Relaxed structures: F-43m CdTe(110) on P-3m1 HfS2(0001)

3 cells of CdTe(110) on 8 of HfS2(0001), with [001] along [1-100]; the film is strained by +4.9% and −3.7% in the plane and +0.4% along its normal. The learned potential PET-MAD placed the film on the substrate, for up to three pairs of terminations. DFT then relaxed up to 6 Å on each side of the interface, with the rest of the substrate held and the rest of the film rigid, and the same atoms of each slab alone.

The interface (30 Cd, 32 Hf, 64 S and 30 Te atoms), relaxed in r2SCAN+rVV10:
156
Lattice="0 6.287 0 -14.5193 0 0 0 0 60.48" pbc="T T F"
S -12.706 1.04 7.842
S -9.076 1.04 7.842
S -5.446 1.04 7.842
S -1.817 1.04 7.842
S -10.891 4.183 7.842
S -7.261 4.183 7.842
S -3.632 4.183 7.842
S -0.002 4.183 7.842
Hf -12.71 3.13 9.278
Hf -9.08 3.13 9.278
Hf -5.45 3.13 9.278
Hf -1.82 3.13 9.278
Hf -10.895 6.273 9.278
Hf -7.265 6.273 9.278
Hf -3.635 6.273 9.278
Hf -0.005 6.273 9.278
S -10.893 2.088 10.712
S -7.263 2.088 10.712
S -3.633 2.088 10.712
S -0.003 2.088 10.712
S -12.708 5.232 10.712
S -9.078 5.232 10.712
S -5.448 5.232 10.712
S -1.818 5.232 10.712
S -12.704 1.048 13.723
S -9.075 1.048 13.723
S -5.445 1.048 13.723
S -1.815 1.048 13.723
S -10.89 4.191 13.723
S -7.26 4.191 13.723
S -3.63 4.191 13.723
S 0 4.191 13.723
Hf -10.89 0 15.159
Hf -7.26 0 15.159
Hf -3.63 0 15.159
Hf 0 0 15.159
Hf -12.704 3.143 15.159
Hf -9.075 3.143 15.159
Hf -5.445 3.143 15.159
Hf -1.815 3.143 15.159
S -10.89 2.096 16.595
S -7.26 2.096 16.595
S -3.63 2.096 16.595
S 0 2.096 16.595
S -12.704 5.239 16.595
S -9.075 5.239 16.595
S -5.445 5.239 16.595
S -1.815 5.239 16.595
S -12.704 1.048 19.609
S -9.075 1.048 19.609
S -5.445 1.048 19.609
S -1.815 1.048 19.609
S -10.89 4.191 19.609
S -7.26 4.191 19.609
S -3.63 4.191 19.609
S 0 4.191 19.609
Hf -10.89 0 21.045
Hf -7.26 0 21.045
Hf -3.63 0 21.045
Hf 0 0 21.045
Hf -12.704 3.143 21.045
Hf -9.075 3.143 21.045
Hf -5.445 3.143 21.045
Hf -1.815 3.143 21.045
S -10.89 2.096 22.48
S -7.26 2.096 22.48
S -3.63 2.096 22.48
S 0 2.096 22.48
S -12.704 5.239 22.48
S -9.075 5.239 22.48
S -5.445 5.239 22.48
S -1.815 5.239 22.48
S -12.705 1.046 25.463
S -9.072 1.047 25.461
S -5.444 1.047 25.463
S -1.818 1.047 25.462
S -10.888 4.207 25.457
S -7.257 4.188 25.46
S -3.632 4.188 25.461
S -0.001 4.207 25.457
Hf -10.887 0.007 26.896
Hf -0.003 0.007 26.896
Hf -12.704 3.148 26.89
Hf -9.075 3.142 26.897
Hf -5.445 3.136 26.907
Hf -1.814 3.142 26.897
Hf -7.259 6.283 26.896
Hf -3.631 6.282 26.898
S -14.515 2.109 28.319
S -10.893 2.109 28.319
S -7.264 2.092 28.345
S -3.625 2.092 28.345
S -9.071 5.238 28.342
S -5.445 5.233 28.332
S -1.819 5.238 28.342
S -12.705 5.246 28.354
Te -10.275 0.622 31.513
Te -5.457 0.65 31.489
Te -0.639 0.624 31.513
Cd -12.717 5.684 32.107
Cd -7.855 5.678 32.174
Cd -3.058 5.679 32.175
Cd -10.31 2.055 33.915
Cd -5.457 2.051 33.913
Cd -0.604 2.056 33.915
Te -12.717 3.599 33.968
Te -7.878 3.573 33.992
Te -3.037 3.573 33.992
Te -10.297 0.474 36.276
Te -5.457 0.474 36.276
Te -0.617 0.474 36.276
Cd -12.717 5.242 36.276
Cd -7.877 5.242 36.276
Cd -3.038 5.242 36.276
Cd -10.297 2.098 38.593
Cd -5.457 2.098 38.593
Cd -0.618 2.098 38.593
Te -12.717 3.617 38.593
Te -7.877 3.617 38.593
Te -3.037 3.617 38.593
Te -10.297 0.474 40.91
Te -5.457 0.474 40.91
Te -0.617 0.474 40.91
Cd -12.717 5.242 40.91
Cd -7.877 5.242 40.91
Cd -3.038 5.242 40.91
Cd -10.297 2.098 43.228
Cd -5.457 2.098 43.228
Cd -0.618 2.098 43.228
Te -12.717 3.617 43.227
Te -7.877 3.617 43.227
Te -3.037 3.617 43.227
Te -10.297 0.474 45.545
Te -5.457 0.474 45.545
Te -0.617 0.474 45.545
Cd -12.717 5.242 45.545
Cd -7.877 5.242 45.545
Cd -3.038 5.242 45.545
Cd -10.297 2.098 47.862
Cd -5.457 2.098 47.862
Cd -0.618 2.098 47.862
Te -12.717 3.617 47.862
Te -7.877 3.617 47.862
Te -3.037 3.617 47.862
Te -10.297 0.432 50.138
Te -5.458 0.432 50.138
Te -0.618 0.432 50.138
Cd -12.715 5.196 50.241
Cd -7.876 5.196 50.241
Cd -3.036 5.196 50.241
Cd -10.298 2.577 51.913
Cd -5.458 2.577 51.913
Cd -0.618 2.577 51.913
Te -12.715 3.777 52.668
Te -7.875 3.777 52.668
Te -3.036 3.777 52.668

The strained slab of F-43m CdTe(110) alone (30 Cd and 30 Te atoms), relaxed in r2SCAN+rVV10:
60
Lattice="0 6.287 0 -14.5193 0 0 0 0 34.56" pbc="T T F"
Te -10.299 0.635 6.679
Te -5.459 0.635 6.679
Te -0.62 0.636 6.678
Cd -12.721 5.723 7.436
Cd -7.881 5.723 7.436
Cd -3.042 5.723 7.436
Cd -10.298 2.05 9.108
Cd -5.457 2.05 9.108
Cd -0.618 2.049 9.108
Te -12.719 3.574 9.21
Te -7.879 3.574 9.21
Te -3.039 3.574 9.21
Te -10.299 0.475 11.489
Te -5.459 0.475 11.489
Te -0.62 0.475 11.489
Cd -12.719 5.243 11.489
Cd -7.88 5.243 11.489
Cd -3.04 5.243 11.489
Cd -10.299 2.1 13.807
Cd -5.46 2.1 13.807
Cd -0.62 2.1 13.807
Te -12.719 3.619 13.806
Te -7.879 3.619 13.806
Te -3.039 3.619 13.806
Te -10.299 0.475 16.124
Te -5.459 0.475 16.124
Te -0.62 0.475 16.124
Cd -12.719 5.243 16.124
Cd -7.88 5.243 16.124
Cd -3.04 5.243 16.124
Cd -10.299 2.1 18.441
Cd -5.46 2.1 18.441
Cd -0.62 2.1 18.441
Te -12.719 3.619 18.441
Te -7.879 3.619 18.441
Te -3.039 3.619 18.441
Te -10.299 0.475 20.758
Te -5.459 0.475 20.758
Te -0.62 0.475 20.758
Cd -12.719 5.243 20.758
Cd -7.88 5.243 20.758
Cd -3.04 5.243 20.758
Cd -10.299 2.1 23.075
Cd -5.46 2.1 23.075
Cd -0.62 2.1 23.075
Te -12.719 3.619 23.075
Te -7.879 3.619 23.075
Te -3.039 3.619 23.075
Te -10.3 0.434 25.352
Te -5.46 0.434 25.352
Te -0.62 0.434 25.352
Cd -12.718 5.198 25.455
Cd -7.878 5.198 25.455
Cd -3.038 5.198 25.455
Cd -10.3 2.578 27.127
Cd -5.46 2.578 27.127
Cd -0.621 2.578 27.127
Te -12.717 3.778 27.882
Te -7.877 3.778 27.882
Te -3.038 3.778 27.882
